Relaxed point defects in Co6AlSi (P4/mmm)

Each is one defect in a periodic cell, named by the atoms that it adds and removes. Nearby atoms may have rearranged, and its site needn't be the most stable one. Unless it was free, the lattice is the bulk crystal's, which may come from another functional.

Sb in place of one Co atom (Al8Co47SbSi8, net moment 69.4 μB), relaxed in r2SCAN:
64
Lattice="0 7.908 -5.6139 7.908 0 -5.6139 0 -7.908 -5.6139" pbc="T T T"
Co 5.935 -1.975 -14.033
Al 7.86 -0.037 -14.033
Co 7.901 -5.928 -12.595
Co 5.939 -3.95 -12.58
Co 3.959 -1.973 -12.582
Co 1.98 -0.009 -12.595
Co 5.931 0.001 -12.58
Co 3.969 1.978 -12.595
Co 5.933 3.958 -12.582
Co 7.876 1.98 -12.545
Si 5.935 -5.929 -11.226
Co 3.968 -3.944 -11.212
Co 7.904 -3.942 -11.24
Si 1.981 -1.975 -11.226
Si 5.935 -1.975 -11.226
Co 3.966 -0.007 -11.24
Co 7.902 -0.006 -11.212
Si 5.935 1.979 -11.226
Co 7.904 3.966 -11.212
Si 5.935 5.933 -11.226
Co 7.876 -5.928 -9.908
Co 5.933 -3.95 -9.87
Co 3.959 -1.979 -9.872
Co 1.98 -0.034 -9.908
Co 5.937 0.001 -9.87
Co 3.994 1.978 -9.908
Co 7.901 1.98 -9.858
Co 5.939 3.958 -9.872
Co 1.981 -5.929 -8.419
Co 5.93 -5.928 -8.419
Al 3.962 -3.957 -8.419
Al 0.009 -3.947 -8.419
Al 7.873 -3.9 -8.419
Co 1.98 -1.98 -8.419
Co 5.935 -1.975 -8.419
Al 3.997 -0.049 -8.419
Sb 1.981 1.979 -8.419
Co 5.94 1.978 -8.419
Al 4.009 3.995 -8.419
Al 3.953 7.906 -8.419
Co 1.982 -3.94 -6.981
Co 0.003 -1.977 -6.968
Co 3.959 -1.979 -6.967
Co 5.937 0.001 -6.968
Co 0.003 5.937 -6.966
Co 1.98 -0.034 -6.931
Co 3.994 1.978 -6.931
Co 1.982 3.992 -6.931
Si 1.981 -5.929 -5.72
Co 3.968 -3.944 -5.626
Si 1.981 -1.975 -5.612
Co 3.966 -0.007 -5.599
Co 7.902 -0.006 -5.626
Si 1.981 1.979 -5.505
Co 1.982 -3.916 -4.294
Co 0.003 -1.971 -4.258
Co 3.959 -1.973 -4.257
Co 5.931 0.001 -4.258
Co 0.003 5.931 -4.257
Co 1.98 -0.009 -4.244
Co 3.969 1.978 -4.244
Co 1.982 3.968 -4.244
Co 1.982 -1.97 -2.806
Al 0 0.008 -2.806

Sb in place of one Al atom (Al7Co48SbSi8, net moment 71.9 μB), relaxed in r2SCAN:
64
Lattice="0 7.908 -5.6139 7.908 0 -5.6139 0 -7.908 -5.6139" pbc="T T T"
Al 3.959 0.003 -14.033
Co 5.932 -3.953 -12.581
Co 3.957 -1.978 -12.581
Co 1.983 0.002 -12.595
Co 5.897 0.002 -12.557
Co 3.957 1.982 -12.581
Co 5.932 3.957 -12.581
Co 3.958 -3.952 -11.226
Si 5.942 -1.968 -11.212
Co 3.958 0.002 -11.226
Si 5.942 1.972 -11.212
Co 3.958 3.956 -11.226
Co 5.932 -3.95 -9.872
Co 3.959 -1.978 -9.871
Co 2.007 0.002 -9.899
Co 5.921 0.002 -9.853
Co 3.96 1.982 -9.871
Co 5.932 3.955 -9.871
Co 1.982 -5.928 -8.421
Co 5.89 -5.884 -8.419
Al 0.004 -3.951 -8.419
Al 3.958 -3.952 -8.419
Co 2.026 -2.02 -8.419
Co 5.935 -1.975 -8.421
Sb 0.003 0.002 -8.404
Al 3.957 0.002 -8.419
Co 2.026 2.024 -8.419
Co 5.935 1.979 -8.421
Al 0.003 3.955 -8.419
Al 3.958 3.957 -8.419
Co 1.981 5.933 -8.421
Co 5.89 5.888 -8.419
Co 0.004 -5.926 -6.981
Co 1.984 -3.953 -6.967
Co 3.959 -1.978 -6.967
Co 5.933 0.002 -6.981
Co 3.959 1.982 -6.968
Co 1.984 3.958 -6.968
Co 0.004 5.931 -6.981
Co 0.004 -2.013 -6.944
Co 2.018 0.002 -6.944
Co 0.004 2.017 -6.944
Si 1.982 -5.928 -5.626
Co 0.004 -3.952 -5.613
Si 1.974 -1.968 -5.599
Si 5.934 -1.976 -5.626
Co 0.004 0.002 -5.553
Co 3.958 0.002 -5.613
Si 1.974 1.972 -5.599
Si 5.934 1.98 -5.626
Co 0.004 3.956 -5.613
Si 1.982 5.933 -5.626
Co 0.004 -5.902 -4.286
Co 1.984 -3.95 -4.257
Co 3.957 -1.978 -4.258
Co 5.908 0.002 -4.286
Co 3.956 1.982 -4.258
Co 1.984 3.955 -4.258
Co 0.004 5.906 -4.286
Co 0.004 -1.989 -4.239
Co 1.995 0.002 -4.239
Co 0.004 1.993 -4.239
Al 0.004 0.002 -2.823
Co 0.004 0.002 -0.053

Sb in place of one Si atom (Al8Co48SbSi7, net moment 72.3 μB), relaxed in r2SCAN:
64
Lattice="0 7.908 -5.6139 7.908 0 -5.6139 0 -7.908 -5.6139" pbc="T T T"
Co 5.935 -1.975 -14.033
Al 7.904 -0.003 -14.028
Co 5.935 1.979 -14.033
Co 5.929 -3.946 -12.585
Co 3.965 -1.981 -12.584
Co 7.905 -1.969 -12.584
Co 5.941 -0.004 -12.585
Co 4.046 1.979 -12.628
Co 5.941 3.963 -12.584
Co 7.906 5.927 -12.585
Co 3.956 -3.954 -11.226
Co 7.884 -3.924 -11.226
Si 5.935 -1.975 -11.226
Co 3.986 -0.025 -11.226
Sb 1.981 1.979 -11.226
Si 5.964 1.98 -11.226
Co 3.985 3.984 -11.226
Si 5.935 5.933 -11.226
Co 7.885 7.883 -11.226
Co 5.929 -3.946 -9.868
Co 3.965 -1.981 -9.868
Co 7.905 -1.969 -9.868
Co 5.941 -0.004 -9.868
Co 5.941 3.963 -9.868
Co 7.906 5.927 -9.868
Co 7.824 -5.929 -9.825
Co 1.981 -0.086 -9.825
Co 4.046 1.979 -9.825
Al 0 -3.946 -8.424
Al 3.966 -3.947 -8.424
Co 1.981 -1.975 -8.419
Co 5.935 -1.975 -8.42
Al 3.961 -0.004 -8.414
Al 7.904 -0.003 -8.424
Co 1.981 1.979 -8.388
Co 5.935 1.979 -8.419
Al 3.966 3.961 -8.415
Co 1.981 5.933 -8.419
Al 3.961 7.904 -8.424
Co 1.981 -3.864 -7.014
Co 3.964 -1.969 -6.971
Co 1.981 0.007 -6.971
Co 5.929 -0.005 -6.97
Co 0.009 1.979 -6.971
Co 3.953 1.979 -6.971
Co 7.824 1.979 -7.014
Co 1.981 3.951 -6.971
Co 1.981 7.822 -7.014
Si 1.981 -1.946 -5.612
Co 0.006 0.004 -5.612
Co 3.956 0.004 -5.612
Si 1.981 1.979 -5.612
Si 5.906 1.979 -5.612
Co 0.006 3.954 -5.612
Si 1.981 5.904 -5.612
Co 3.964 -1.969 -4.254
Co 1.981 0.007 -4.254
Co 5.929 -0.005 -4.255
Co 0.009 1.979 -4.254
Co 3.953 1.979 -4.254
Co 1.981 3.951 -4.254
Co 1.981 -3.864 -4.211
Al 0 -3.946 -2.8
Co 1.981 1.979 -2.837
